Relaxed structures: amorphous SiO2/HfO2 with an oxide layer of 50% Al and 50% Tb

Each slab has the added oxide between SiO2 below and HfO2 above. Learned potentials melted, quenched and relaxed it. DFT then relaxed only its middle, for up to 12 steps.

A slab (Al4Hf24O108Si24Tb4), relaxed in r2SCAN:
164
Lattice="10.5 0 0 0 10.5 0 0 0 29" pbc="T T F"
O 8.869 8.301 5.385
O 10.175 5.834 5.507
O 0.759 0.532 5.643
O 6.502 7.397 5.633
O 6.655 10.052 5.636
O 0.396 3.266 5.688
O 6.299 2.237 5.772
O 8.28 4 5.787
O 0.887 8.255 5.947
Si 7.415 8.677 6.03
Si 10.03 7.358 6.073
Si 9.808 4.388 6.181
O 5.803 4.938 6.185
Si 6.811 3.659 6.378
Si 0.844 1.93 6.493
Si 6.358 0.833 6.617
Si 0.954 9.727 6.629
Si 6.037 6.415 6.828
O 2.39 1.992 7.056
O 4.859 0.7 7.333
O 2.43 9.941 7.297
O 7.738 0.859 7.515
O 4.779 7.23 7.47
O 9.678 7.114 7.636
O 10.222 1.77 7.693
O 7.6 8.695 7.672
O 10.159 9.803 7.651
Si 3.263 0.778 7.767
O 9.866 4.404 7.796
O 6.827 3.411 7.975
O 7.197 6.24 7.987
Si 9.21 0.554 8.162
Si 8.287 7.394 8.405
O 2.878 5.903 8.537
O 4.265 3.652 8.794
Si 3.914 7.117 8.813
Si 5.793 3.341 9.203
O 3.265 0.804 9.342
O 1.498 3.826 9.339
Si 10.377 4.255 9.358
Si 2.959 4.492 9.395
O 3.255 8.513 9.368
O 9.358 0.247 9.783
O 5.945 1.838 9.812
O 8.3 7.359 10.001
O 10.375 5.744 10.053
O 4.939 6.734 10.076
O 9.481 3.244 10.222
Si 3.084 9.908 10.181
O 6.144 4.389 10.388
O 10.437 8.337 10.739
O 1.579 10.168 10.69
Si 10.477 9.927 10.767
O 3.503 4.822 10.916
Si 9.631 6.925 10.874
Si 5.033 5.413 11.033
Si 5.22 1.186 11.137
O 4.444 10.162 11.095
Tb 8.297 2.127 11.674
O 4.267 2.191 11.885
O 6.526 0.708 11.96
O 9.96 0.122 12.134
O 9.332 6.556 12.386
O 5.532 5.625 12.563
O 7.338 3.598 13.063
Tb 5.622 9.498 13.129
O 1.425 1.493 13.334
O 3.515 8.807 13.291
Si 0 0.859 13.507
O 1.325 7.163 13.515
O 9.293 1.913 13.656
Si 6.263 4.653 13.683
Tb 3.372 2.161 13.847
O 7.673 9.556 13.785
Al 10.272 6.467 13.858
Si 2.63 7.813 14.167
O 5.164 3.778 14.529
O 10.44 4.787 14.458
O 5.067 0.574 14.57
O 7.199 5.455 14.762
O 10.468 10.256 14.751
O 3.614 6.775 14.952
Tb 8.565 3.424 15.094
O 9.373 7.351 15.179
Hf 8.553 9.293 15.378
O 2.815 0.583 15.602
O 2.815 3.465 15.648
O 2.066 8.558 15.613
Al 1.379 10.15 15.839
Si 4.359 0.251 15.991
Al 8.047 6.42 16.009
Hf 1.046 4.291 16.073
O 7.054 8.036 16.052
O 0.063 2.481 16.242
Hf 4.75 3.547 16.573
O 9.093 4.911 16.671
O 4.674 9.306 16.674
O 8.098 0.173 16.822
O 6.803 3.563 16.873
O 1.53 6.086 16.91
Hf 3.267 7.261 16.855
O 4.736 1.425 17.069
O 4.161 5.345 17.147
Al 6.074 8.409 17.478
O 0.791 10.44 17.456
O 7.624 6.402 17.781
Hf 0.402 2.086 18.158
O 0.685 4.088 18.162
O 4.903 7.342 18.248
Hf 8.018 4.312 18.308
O 2.312 2.043 18.529
O 2.126 7.844 18.538
O 8.811 2.436 18.614
O 4.673 3.418 18.716
O 7.269 8.908 18.715
Hf 7.92 0.526 18.76
Hf 0.915 6.03 18.881
O 10.139 7.834 18.987
Hf 4.125 1.502 19.131
Hf 4.582 5.476 19.12
Hf 1.079 9.406 19.138
Hf 8.297 7.31 19.37
O 6.06 0.597 19.484
O 9.753 0.01 19.59
O 9.463 5.428 19.59
O 6.507 5.19 19.651
O 2.657 5.372 19.675
O 2.794 10.355 19.677
O 0.951 1.395 21.272
O 4.454 1.39 21.271
O 7.959 1.394 21.276
O 0.954 6.646 21.284
O 4.456 6.641 21.281
O 7.962 6.643 21.28
O 0.957 4.119 21.48
O 4.454 4.114 21.47
O 7.959 4.117 21.475
O 0.958 9.366 21.472
O 4.459 9.364 21.466
O 7.962 9.366 21.469
Hf 2.707 5.232 21.767
Hf 6.207 5.232 21.761
Hf 9.708 5.235 21.768
Hf 2.709 10.481 21.752
Hf 6.21 10.481 21.755
Hf 9.71 10.485 21.758
Hf 0.956 2.643 22.862
Hf 4.455 2.643 22.857
Hf 7.957 2.646 22.862
Hf 0.959 7.899 22.867
Hf 4.46 7.897 22.861
Hf 7.961 7.897 22.862
O 2.704 1.35 23.223
O 6.206 1.35 23.228
O 9.706 1.353 23.232
O 2.709 6.604 23.238
O 6.211 6.601 23.232
O 9.708 6.605 23.242
O 2.708 3.792 23.294
O 6.203 3.792 23.285
O 9.706 3.794 23.294
O 2.712 9.046 23.285
O 6.21 9.044 23.283
O 9.71 9.048 23.29

A slab (Al4Hf24O108Si24Tb4), relaxed in r2SCAN:
164
Lattice="10.5 0 0 0 10.5 0 0 0 29" pbc="T T F"
O 4.819 0.511 5.331
O 2.461 5.691 5.495
O 5.513 8.206 5.483
O 7.657 6.452 5.636
O 1.726 8.403 5.598
O 7.354 10.024 5.599
O 10.147 10.12 5.571
O 2.208 0.648 5.659
O 3.628 3.132 5.685
O 5.112 5.533 5.671
O 10.402 6.494 5.865
Si 5.764 9.775 5.926
Si 3.611 1.467 6.008
Si 3.704 4.766 6.097
Si 6.106 6.777 6.075
Si 1.471 6.856 6.132
Si 1.202 9.896 6.077
Si 8.765 9.824 6.415
Si 8.962 6.721 6.607
O 8.879 8.307 7.012
O 5.441 9.821 7.533
O 8.666 0.412 7.605
O 3.866 1.414 7.608
O 3.632 4.993 7.718
O 1.766 6.825 7.741
O 6.324 6.992 7.68
O 1.096 9.805 7.682
O 8.414 3.063 7.753
O 8.94 5.704 7.886
Si 5.03 0.634 8.425
Si 7.987 1.631 8.402
O 6.371 1.542 8.475
Si 3.048 6.274 8.563
Si 8.961 4.293 8.683
O 4.09 7.516 8.761
O 0.04 3.918 9.044
Si 5.591 6.778 9.095
O 1.78 0.97 9.245
Si 1.261 9.936 9.257
O 5.136 5.337 9.632
O 2.28 8.811 9.838
O 8.506 1.456 9.918
O 4.259 0.849 9.961
O 8.031 4.591 9.972
O 2.527 6.073 10.101
O 6.82 7.139 10.133
Si 2.745 1.407 10.435
O 0.148 9.914 10.434
O 2.389 3.088 10.521
Si 0.751 3.66 10.509
Si 2.193 7.545 10.841
Si 7.512 5.852 10.91
O 10.38 2.564 11.254
Si 9.008 1.737 11.423
Tb 4.28 4.51 11.415
O 0.701 7.414 11.382
O 0.66 4.9 11.515
O 8.847 6.351 11.671
O 2.023 0.781 11.789
O 6.426 5.316 11.975
O 3.336 7.705 11.965
Si 0.548 10.382 11.979
Si 10.391 6.215 12.119
O 7.821 2.473 12.196
O 9.601 0.551 12.353
O 5.181 2.863 12.444
Si 6.489 2.176 13.076
O 0.913 9.428 13.184
O 3.815 5.54 13.394
O 6.318 0.639 13.455
Si 3.648 7.167 13.475
O 0.047 6.249 13.687
O 5.075 7.718 13.995
Tb 6.138 5.547 14.089
O 6.881 3.102 14.475
O 2.442 7.554 14.489
O 3.236 10.184 14.665
Al 2.47 1.225 14.8
Al 1.515 9.373 14.83
O 3.007 2.807 14.899
Tb 5.424 9.842 14.854
O 7.816 6.099 15.102
Al 0.958 6.698 15.054
O 1.007 0.621 15.451
Si 6.188 2.964 15.933
O 5.24 4.334 15.925
O 0.562 8.23 15.888
O 1.291 5.218 15.975
O 5.586 1.475 16.086
Hf 3.037 4.214 16.243
O 6.614 8.478 16.252
Al 7.73 7.096 16.432
O 6.852 3.178 17.476
O 3.774 5.829 17.482
O 9.153 6.918 17.492
Tb 0.317 1.271 17.634
O 9.594 3.215 17.64
O 1.788 3.289 17.608
O 9.523 9.992 17.704
O 4.422 10.089 17.69
O 1.676 9.924 17.802
O 4.266 3.087 17.854
O 6.627 6.534 17.859
Hf 0.328 4.789 17.981
Hf 0.283 8.412 18.006
O 1.249 6.613 18.113
Hf 5.747 8.569 18.112
Hf 5.5 1.296 18.215
Hf 5.428 4.822 18.242
O 6.865 10.262 18.157
O 4.087 8.114 19.228
Hf 8.29 3.114 19.269
Hf 2.844 6.506 19.327
Hf 2.939 9.987 19.293
Hf 2.893 2.991 19.42
O 9.375 4.968 19.446
Hf 8.204 6.624 19.383
Hf 8.417 10.114 19.397
O 9.329 1.401 19.489
O 4.08 1.252 19.622
O 9.417 8.293 19.637
O 1.585 1.383 19.681
O 1.53 4.683 19.735
O 6.768 1.688 19.772
O 4.123 4.84 19.759
O 6.852 4.797 19.759
O 6.856 8.312 19.799
O 1.619 8.386 19.831
O 2.728 3.1 21.453
O 7.98 3.1 21.471
O 2.723 6.598 21.452
O 7.976 6.604 21.47
O 2.729 10.113 21.454
O 7.984 10.11 21.471
O 0.198 3.1 21.657
O 5.455 3.102 21.663
O 0.196 6.599 21.654
O 5.45 6.604 21.657
O 0.201 10.102 21.659
O 5.456 10.105 21.662
Hf 1.316 1.352 21.939
Hf 1.312 4.85 21.937
Hf 1.31 8.351 21.935
Hf 6.57 1.353 21.956
Hf 6.566 4.853 21.953
Hf 6.565 8.353 21.954
Hf 3.975 3.101 23.044
Hf 3.974 6.601 23.041
Hf 3.978 10.105 23.042
Hf 9.232 3.098 23.054
Hf 9.23 6.598 23.053
Hf 9.235 10.1 23.054
O 2.684 1.357 23.415
O 7.939 1.352 23.432
O 2.681 4.853 23.41
O 7.934 4.851 23.427
O 2.681 8.354 23.404
O 7.935 8.353 23.427
O 10.382 1.349 23.474
O 5.125 1.352 23.476
O 10.377 4.849 23.471
O 5.121 4.855 23.471
O 10.378 8.346 23.469
O 5.12 8.352 23.472

A slab (Al4Hf24O108Si24Tb4), relaxed in r2SCAN:
164
Lattice="10.5 0 0 0 10.5 0 0 0 29" pbc="T T F"
O 3.032 5.545 5.317
O 3.666 2.724 5.394
O 1.016 7.548 5.352
O 10.329 9.98 5.542
O 8.821 7.913 5.618
O 6.169 8.656 5.742
O 4.324 0.111 5.778
O 1.853 0.997 5.925
O 9.912 2.078 6.038
O 6.963 6.157 5.982
Si 2.386 6.914 5.999
O 3.54 8.05 5.98
Si 10.304 8.427 6.02
Si 3.625 4.202 6.083
Si 3.38 1.358 6.245
Si 7.364 7.682 6.286
Si 4.714 9.126 6.323
Si 0.332 0.782 6.361
O 7.902 3.769 6.47
O 5.187 4.408 6.451
O 10.488 4.592 6.762
Si 6.7 4.818 6.828
Si 9.413 3.357 6.906
O 2.556 3.998 7.307
O 1.871 6.428 7.483
Si 1.29 4.928 7.719
O 10.494 8.426 7.651
O 3.558 1.579 7.852
O 7.48 7.823 7.885
O 4.841 9.188 7.925
O 0.295 0.471 7.964
O 6.757 5.049 8.439
O 9.469 2.91 8.466
Si 10.331 9.633 8.74
O 4.723 3.605 9.066
O 5.589 0.932 9.229
Si 4.367 2.044 9.157
O 0.909 4.582 9.238
O 8.797 9.618 9.226
Si 5.245 9.832 9.334
Si 7.772 8.369 9.355
Si 10.183 3.626 9.697
Si 5.927 4.474 9.755
O 6.446 8.994 10.001
O 0.635 9.6 10.204
O 8.362 7.191 10.277
O 3.979 9.698 10.326
O 9.092 4.582 10.368
O 3.44 1.78 10.473
O 0.185 2.438 10.656
O 6.684 3.412 10.666
O 5.422 5.703 10.741
Si 8.938 5.97 11.146
Si 3.669 0.426 11.33
O 10.452 6.359 11.595
Si 0.899 9.872 11.785
O 2.336 0.005 12.109
O 4.886 0.664 12.334
Si 0.158 2.297 12.253
O 3.445 5.068 12.338
Si 4.822 5.889 12.279
O 8.015 5.604 12.405
O 10.488 0.585 12.531
Tb 7.157 3.28 12.686
O 0.709 8.574 12.707
O 4.729 7.418 12.814
O 9.207 2.499 12.902
O 1.262 3.207 12.917
Si 0.294 7.04 13.004
O 7.327 0.791 13.257
Al 2.174 4.625 13.399
O 5.81 5.118 13.422
Si 5.753 0.75 13.696
Al 8.971 0.865 13.852
O 1.39 6.197 13.858
O 9.562 6.982 14.048
O 5.585 2.277 14.249
Al 5.052 8.274 14.312
Hf 7.675 6.095 14.38
O 6.806 7.919 14.564
O 5.364 10.009 14.623
O 8.101 4.099 14.719
O 9.235 9.902 14.915
O 2.805 4.157 14.965
Tb 4.95 4.041 15.347
O 9.239 1.802 15.413
O 4.057 7.791 15.679
Si 9.042 3.383 15.827
O 10.447 4.197 15.887
O 6.394 5.567 15.963
Tb 0.386 6.734 16.044
O 1.332 1.616 16.138
Hf 7.835 8.83 16.082
O 8.691 7.113 16.338
Hf 10.417 0.29 16.505
Hf 1.813 3.477 16.616
O 0.635 8.874 16.861
O 8.298 3.369 17.263
O 3.903 3.556 17.285
O 1.565 5.463 17.393
Al 6.572 6.266 17.515
O 6.482 8.055 17.492
O 8.537 10.241 17.491
Hf 4.319 8.063 17.569
O 4.446 10.011 17.908
O 4.934 6.046 18.243
O 0.674 0.416 18.422
O 1.126 3.232 18.625
O 7.744 5.683 18.622
O 2.653 7.786 18.596
Hf 1.098 8.908 18.91
O 6.533 1.679 19.008
O 0.079 7.096 19.037
Hf 4.395 4.251 19.087
Hf 8.032 3.588 19.192
Hf 1.003 5.257 19.281
Hf 8.105 0.372 19.407
Hf 4.824 0.597 19.447
O 3.453 2.149 19.545
O 9.215 1.982 19.634
Hf 1.509 1.574 19.762
Tb 8.597 7.169 19.872
O 6.187 4.106 19.992
O 9.67 4.674 20.024
O 9.589 9.402 20.015
O 2.553 10.144 20.014
O 2.778 4.798 20.06
O 6.381 9.798 20.056
O 1.007 0.616 21.661
O 4.514 0.618 21.656
O 8.017 0.612 21.665
O 1.004 5.863 21.661
O 4.513 5.863 21.657
O 8.009 5.862 21.661
O 1.008 3.339 21.849
O 8.008 3.335 21.85
O 4.516 8.593 21.841
O 4.511 3.342 21.85
O 1.012 8.591 21.852
O 8.018 8.588 21.852
Hf 2.758 4.459 22.143
Hf 6.262 4.459 22.144
Hf 9.757 4.458 22.143
Hf 2.765 9.71 22.139
Hf 6.268 9.711 22.139
Hf 9.765 9.711 22.15
Hf 1.01 1.875 23.242
Hf 4.512 1.876 23.239
Hf 8.01 1.874 23.245
Hf 1.009 7.125 23.241
Hf 4.512 7.128 23.234
Hf 8.011 7.123 23.243
O 2.766 0.587 23.606
O 6.262 0.587 23.608
O 9.765 0.586 23.622
O 2.76 5.839 23.607
O 6.262 5.837 23.613
O 9.759 5.834 23.613
O 2.759 3.027 23.67
O 6.26 3.028 23.674
O 9.758 3.026 23.67
O 2.765 8.278 23.664
O 6.26 8.278 23.664
O 9.762 8.276 23.677

A slab (Al4Hf24O108Si24Tb4), relaxed in r2SCAN:
164
Lattice="10.5 0 0 0 10.5 0 0 0 29" pbc="T T F"
O 9.397 2.346 5.283
O 0.727 4.237 5.316
O 8.346 4.826 5.29
Si 9.644 3.925 5.685
O 1.41 1.772 5.752
O 10.32 10.194 5.774
O 6.551 6.678 5.896
O 3.377 3.662 5.96
Si 10.37 1.303 6.069
Si 1.814 3.294 6.163
O 2.364 9.515 6.278
Si 7.235 5.285 6.406
O 4.699 8.564 6.502
O 6.019 4.172 6.551
Si 0.819 9.331 6.728
O 4.219 6.012 6.821
Si 4.443 4.417 6.944
Si 5.361 7.169 6.888
O 0.429 7.787 7.057
O 9.6 4.135 7.271
Si 3.451 9.07 7.406
O 9.992 1.498 7.65
O 1.483 3.366 7.761
O 7.773 5.666 7.916
O 2.749 7.837 8.243
O 0.869 9.965 8.228
Si 0.24 4.218 8.39
Si 1.226 7.245 8.405
O 5.928 7.349 8.416
O 4.053 10.207 8.409
O 4.112 3.984 8.469
O 0.948 5.666 8.501
Si 10.428 0.563 8.904
O 6.674 9.855 8.92
Si 7.334 6.767 9.018
O 8.402 7.992 9.095
Si 5.269 10.444 9.441
O 5.555 1.521 9.537
O 9.209 10.438 9.721
O 10.041 3.825 9.797
O 0.806 7.921 9.838
Si 7.944 9.382 9.802
O 0.738 1.467 9.922
Si 3.921 3.811 10.042
O 3.115 2.394 10.171
O 7.727 2.548 10.477
O 3.314 5.215 10.593
O 7.246 6.238 10.554
Si 2.078 1.315 10.784
Si 6.176 2.305 10.805
O 2.218 10.143 10.787
O 5.319 3.674 10.881
O 4.881 9.88 10.932
Si 9.112 3.257 11.036
Si 1.598 8.646 11.055
O 7.681 9.428 11.36
O 2.633 7.563 11.635
O 8.595 4.482 11.929
O 9.764 2.207 12.016
Si 8.057 5.975 11.954
Si 3.31 6.12 11.951
O 5.857 1.42 12.16
O 9.371 6.891 12.156
O 0.461 8.929 12.226
Tb 9.235 0.154 12.322
O 1.99 1.814 12.293
Si 5.179 10.453 12.425
O 4.748 6.568 12.594
O 2.629 5.198 13.061
Si 10.121 7.846 13.223
O 7.152 6.089 13.302
O 3.799 10.469 13.399
O 5.914 9.505 13.496
Si 5.674 6.33 13.904
O 9.049 8.846 13.873
Hf 2.283 1.098 14.042
O 8.017 0.956 14.078
O 0.336 0.805 14.159
O 0.535 7.16 14.31
Al 3.298 4.642 14.53
O 3.244 2.853 14.742
O 5.047 5.069 14.8
Al 4.569 8.99 14.812
O 5.723 7.548 14.979
O 2.975 8.424 15.148
Tb 7.451 9.535 15.093
Hf 9.421 1.686 15.181
Al 1.786 7.207 15.515
O 2.379 5.504 15.741
O 9.387 3.57 15.796
O 5.365 9.962 16.145
O 2.256 0.998 16.158
O 9.064 0.115 16.331
Al 3.358 2.353 16.422
Tb 5.587 5.026 17.222
O 1.185 7.126 17.217
O 3.589 3.821 17.323
O 7.172 3.421 17.392
Hf 8.854 4.546 17.408
O 7.534 6.141 17.582
O 4.019 1.466 17.808
Hf 2.209 5.407 17.846
O 4.013 6.46 17.809
O 0.3 1.664 17.91
Hf 2.028 0.3 18.098
O 7.236 0.783 18.096
O 0.309 4.638 18.065
Hf 5.406 10.408 18.103
Hf 9.249 0.07 18.306
O 3.466 9.458 18.595
O 0.566 9.643 18.602
O 8.661 8.716 18.676
O 5.883 8.691 18.928
Tb 0.225 7.591 19.176
Hf 7.189 2.485 19.28
O 8.9 3.637 19.251
O 5.556 3.783 19.298
Hf 7.396 7.291 19.321
Hf 0.354 2.959 19.422
Hf 4.053 7.648 19.375
Hf 3.888 2.775 19.462
O 2.212 3.913 19.485
O 2.216 6.636 19.733
O 2.146 1.339 19.808
O 5.47 1.215 19.874
O 9.077 1.244 19.912
O 5.622 6.415 19.916
O 9.062 6.359 19.91
O 0.345 2.434 21.503
O 3.851 2.43 21.501
O 7.351 2.432 21.502
O 0.343 7.686 21.516
O 3.85 7.682 21.513
O 7.351 7.684 21.515
O 0.353 5.159 21.709
O 3.853 5.157 21.705
O 7.354 5.157 21.707
O 0.352 10.406 21.702
O 3.852 10.404 21.699
O 7.353 10.404 21.702
Hf 2.102 1.02 21.984
Hf 5.604 1.019 21.985
Hf 9.102 1.022 21.987
Hf 2.102 6.272 21.998
Hf 5.604 6.271 21.998
Hf 9.102 6.275 22.002
Hf 0.353 3.683 23.09
Hf 3.853 3.682 23.087
Hf 7.354 3.681 23.09
Hf 0.351 8.939 23.097
Hf 3.852 8.937 23.094
Hf 7.352 8.937 23.096
O 2.101 2.389 23.455
O 5.602 2.388 23.456
O 9.101 2.389 23.462
O 2.106 4.829 23.521
O 5.603 4.828 23.52
O 9.104 4.83 23.522
O 2.099 7.643 23.469
O 5.601 7.642 23.47
O 9.1 7.643 23.477
O 2.103 10.084 23.515
O 5.601 10.084 23.516
O 9.102 10.086 23.518

A slab (Al4Hf24O108Si24Tb4), relaxed in r2SCAN:
164
Lattice="10.5 0 0 0 10.5 0 0 0 29" pbc="T T F"
O 9.19 0.723 5.273
O 6.332 1.3 5.252
O 3.861 0.31 5.415
O 1.359 10.039 5.499
O 3.289 8.157 5.679
O 3.444 5.372 5.831
Si 7.74 1.018 6.026
Si 10.483 0.13 6.144
Si 4.929 1.329 6.106
Si 2.856 9.693 6.061
O 4.402 2.863 6.186
Si 3.821 6.833 6.458
O 5.456 6.79 6.475
O 7.414 4.981 6.745
O 1.947 3.514 6.831
Si 3.469 4.04 6.781
O 8.003 7.577 6.841
O 7.447 10.14 6.808
O 0.426 1.409 7.014
O 7.867 2.301 7.013
O 9.841 3.925 6.979
O 9.927 9.384 7.017
Si 6.879 6.454 7.17
Si 0.567 2.962 7.405
Si 8.284 3.799 7.441
Si 8.409 9.022 7.446
O 5.157 0.792 7.639
O 3.045 9.826 7.692
O 3.082 6.84 7.936
O 3.98 4.497 8.286
O 5.314 8.679 8.459
Si 4.472 10.071 8.465
O 6.716 6.516 8.789
O 0.556 2.949 9.023
O 8.104 3.951 9.033
O 8.279 9.181 9.038
Si 3.523 5.845 9.12
Si 5.787 7.591 9.586
O 10.163 5.112 9.847
O 4.359 10.445 10.026
O 2.463 1.582 10.137
O 2.283 5.599 10.09
O 4.578 6.625 10.083
Si 8.793 4.404 10.384
Si 1.102 2.334 10.462
Si 7.982 9.168 10.596
Si 0.95 5.18 10.818
O 6.564 8.365 10.786
O 8.022 0.218 11.063
Si 3.297 0.542 11.134
O 8.793 3.011 11.229
O 9.148 8.215 11.2
O 0.315 1.248 11.425
O 1.162 3.686 11.43
O 8.36 5.582 11.462
Si 7.99 1.662 11.816
O 2.486 9.845 11.823
O 0.447 6.298 11.905
Si 9.37 6.81 11.932
O 6.561 2.15 12.212
O 3.873 1.496 12.289
Si 0.011 0.857 12.976
O 8.941 1.449 13.155
O 9.111 7.123 13.47
O 10.444 9.808 13.454
Tb 2.419 8.634 13.629
Tb 5.112 2.379 13.686
O 4.556 8.266 13.83
O 0.673 1.782 14.133
O 5.345 4.817 14.088
O 7.494 9.653 14.197
Tb 9.312 3.443 14.348
Al 5.846 9.264 14.573
Al 9.139 9.571 14.741
O 2.269 6.774 14.829
O 7.163 3.131 14.946
O 4.863 0.362 14.957
O 7.842 5.607 15.014
Si 9.155 6.578 14.981
Si 6.544 4.607 15.146
O 10.351 5.512 15.246
Tb 4.377 6.536 15.387
O 9.338 7.993 15.754
O 2.719 9.351 15.795
Si 3.614 0.2 16.011
Al 0.602 1.37 15.971
O 2.578 1.463 16.041
O 5.905 8.271 16.022
O 9.951 2.793 16.147
Al 1.458 5.792 16.105
O 9.98 10.456 16.052
O 2.88 4.678 16.27
O 5.787 4.839 16.565
O 1.346 7.047 17.468
O 4.248 10.264 17.488
Hf 2.583 3.336 17.732
O 0.794 4.583 17.691
O 4.316 7.346 17.747
O 7.786 9.92 17.651
O 0.927 1.906 17.795
O 4.503 2.533 17.808
O 8.103 4.638 17.817
Hf 9.51 8.879 17.796
O 7.88 2.145 17.875
O 7.9 7.427 17.883
Hf 6.355 3.477 18.046
Hf 6.232 8.624 17.951
Hf 2.668 8.69 18.017
O 0.917 9.593 18.008
Hf 9.659 3.367 18.144
O 2.897 4.873 19.119
Hf 0.951 6.019 19.248
Hf 7.808 0.746 19.294
Hf 4.388 0.985 19.289
Hf 8.033 6.045 19.297
Hf 0.925 0.646 19.385
O 6.081 4.951 19.371
Hf 4.425 6.154 19.383
O 6.007 10.191 19.382
O 9.545 10.176 19.444
O 9.839 7.444 19.526
O 2.791 10.139 19.52
O 9.753 4.908 19.649
O 2.642 2.193 19.707
O 6.127 7.47 19.747
O 6.158 2.223 19.782
O 9.723 2.163 19.783
O 2.638 7.432 19.757
O 0.93 1.069 21.412
O 4.426 1.069 21.414
O 7.929 1.069 21.413
O 0.93 6.319 21.417
O 4.427 6.318 21.418
O 7.926 6.32 21.417
O 0.927 3.59 21.605
O 4.428 3.591 21.61
O 7.928 3.591 21.608
O 0.928 8.84 21.608
O 4.431 8.843 21.607
O 7.927 8.84 21.611
Hf 2.677 2.473 21.898
Hf 6.178 2.474 21.898
Hf 9.678 2.473 21.898
Hf 2.679 7.723 21.901
Hf 6.177 7.722 21.904
Hf 9.678 7.723 21.902
Hf 0.928 5.056 22.996
Hf 4.427 5.057 22.999
Hf 7.928 5.057 22.997
Hf 0.929 10.308 22.994
Hf 4.429 10.308 22.995
Hf 7.929 10.306 22.996
O 2.677 1.097 23.37
O 6.179 1.091 23.365
O 9.678 1.093 23.366
O 2.675 3.905 23.424
O 6.179 3.902 23.427
O 9.678 3.903 23.425
O 2.678 6.347 23.373
O 6.175 6.342 23.373
O 9.678 6.344 23.371
O 2.679 9.157 23.424
O 6.177 9.151 23.432
O 9.679 9.153 23.428

A slab (Al4Hf24O108Si24Tb4), relaxed in r2SCAN:
164
Lattice="10.5 0 0 0 10.5 0 0 0 29" pbc="T T F"
O 3.067 4.83 5.32
O 5.625 4.54 5.44
O 4.667 7.1 5.388
O 2.52 8.545 5.516
O 5.421 1.825 5.701
O 1.335 2.779 5.73
Si 4.436 5.567 5.834
O 4.965 9.688 5.833
O 0.708 10.421 5.773
O 0.04 7.7 5.85
O 9.241 5.176 5.961
Si 4.02 8.399 6.125
O 3.071 0.876 6.221
O 7.597 3.036 6.199
Si 1.106 8.886 6.233
Si 1.522 1.25 6.336
Si 5.995 3.208 6.305
Si 2.011 4.146 6.362
Si 4.64 0.647 6.467
Si 10.241 6.297 6.628
O 1.077 5.396 6.816
Si 8.636 4.002 6.93
O 4.352 5.691 7.455
O 9.753 3.099 7.671
O 2.792 3.655 7.715
O 5.402 3.393 7.829
O 3.855 8.33 7.754
O 1.115 1.322 7.881
O 1.316 8.785 7.859
O 9.558 6.74 8.047
O 5.012 0.699 8.051
O 7.817 4.798 8.086
Si 4.153 4.334 8.314
Si 10.461 2.067 8.689
Si 2.661 8.774 8.777
Si 8.626 5.834 9.016
Si 4.605 0.23 9.516
O 3.086 10.137 9.492
O 0.9 3.074 9.633
O 9.421 1.477 9.802
O 4.255 4.583 9.851
O 9.499 4.868 9.923
O 2.483 7.561 9.899
O 5.69 9.602 9.892
O 7.958 6.828 10.108
O 4.589 1.411 10.633
Si 0.243 4.169 10.614
O 1.245 5.373 10.979
Si 2.261 6.617 11.21
Si 5.987 8.959 11.333
Si 9.268 1.851 11.438
Si 4.29 4.543 11.443
Si 8.252 7.369 11.627
O 7.592 8.856 11.644
O 5.386 7.542 11.712
O 10.02 3.3 11.798
O 2.365 0.781 11.939
Si 3.676 1.721 11.931
O 3.34 3.306 11.9
O 3.529 5.875 11.911
O 5.811 4.371 11.989
O 7.816 1.697 12.067
O 9.778 7.705 12.081
O 10.224 0.811 12.216
O 1.805 7.547 12.438
O 5.346 9.908 12.498
O 7.671 6.26 12.693
Si 1.107 0.609 12.966
Si 0.451 8.09 13.144
Si 6.597 5.141 13.202
O 4.387 1.599 13.42
O 0.912 9.61 13.507
Tb 6.575 0.822 13.63
Tb 5.049 8.037 13.813
O 5.378 5.809 14.044
O 1.503 1.648 14.173
O 7.343 4.123 14.243
O 0.165 7.456 14.584
O 6.772 9.393 14.708
Al 3.239 1.671 14.764
O 3.161 7.678 15.33
O 3.139 3.208 15.535
O 1.784 5.446 15.465
Tb 3.933 5.222 15.615
Tb 0.928 3.469 15.66
Al 1.44 7.134 15.712
O 6.348 1.778 15.803
O 3.283 0.381 15.887
O 9.416 2.355 15.961
Hf 7.665 3.24 16.006
O 5.709 7.454 16.084
Al 6.877 8.922 16.372
Al 4.12 8.318 16.678
O 0.692 7.412 17.339
O 5.344 9.603 17.256
O 5.128 4.54 17.357
O 0.14 4.73 17.412
O 7.86 7.602 17.43
O 7.876 10.176 17.429
O 7.842 4.885 17.479
O 0.603 10.275 17.644
Hf 2.519 0.637 17.673
O 1.148 2.279 17.742
O 2.873 9.059 17.731
Hf 9.618 1.125 17.912
O 7.743 2.199 17.855
Hf 6.141 6.361 17.927
Hf 9.543 6.39 17.924
O 4.205 6.974 17.945
Hf 6.024 1.036 17.95
O 4.109 1.87 18.202
Hf 4.492 3.712 19.111
Hf 0.71 3.839 19.099
Hf 1.007 8.767 19.087
Hf 7.862 9.026 19.221
Hf 7.811 3.673 19.281
O 9.633 7.844 19.348
O 9.618 2.589 19.364
O 2.611 4.431 19.419
O 6.157 7.786 19.401
Hf 4.091 8.519 19.388
O 6.109 2.563 19.515
O 6.134 5.11 19.639
O 9.54 5.18 19.633
O 6.244 10.407 19.627
O 9.395 10.453 19.614
O 2.585 10.364 19.667
O 2.444 7.625 19.872
O 0.833 3.984 21.306
O 4.33 3.982 21.307
O 7.83 3.983 21.305
O 0.832 9.234 21.304
O 4.33 9.232 21.305
O 7.832 9.233 21.302
O 0.833 1.261 21.498
O 4.332 1.26 21.499
O 7.831 1.259 21.498
O 0.832 6.51 21.499
O 4.332 6.508 21.502
O 7.833 6.509 21.498
Hf 2.581 0.147 21.789
Hf 6.081 0.146 21.788
Hf 9.582 0.147 21.787
Hf 2.581 5.396 21.791
Hf 6.082 5.396 21.79
Hf 9.582 5.396 21.79
Hf 0.833 2.732 22.888
Hf 4.332 2.731 22.89
Hf 7.832 2.731 22.889
Hf 0.832 7.983 22.889
Hf 4.333 7.982 22.889
Hf 7.833 7.982 22.886
O 2.583 1.585 23.313
O 6.082 1.586 23.313
O 9.581 1.585 23.312
O 2.579 4.027 23.265
O 6.081 4.028 23.265
O 9.582 4.025 23.262
O 2.582 6.835 23.314
O 6.083 6.837 23.312
O 9.582 6.835 23.314
O 2.58 9.277 23.262
O 6.083 9.277 23.262
O 9.58 9.276 23.259
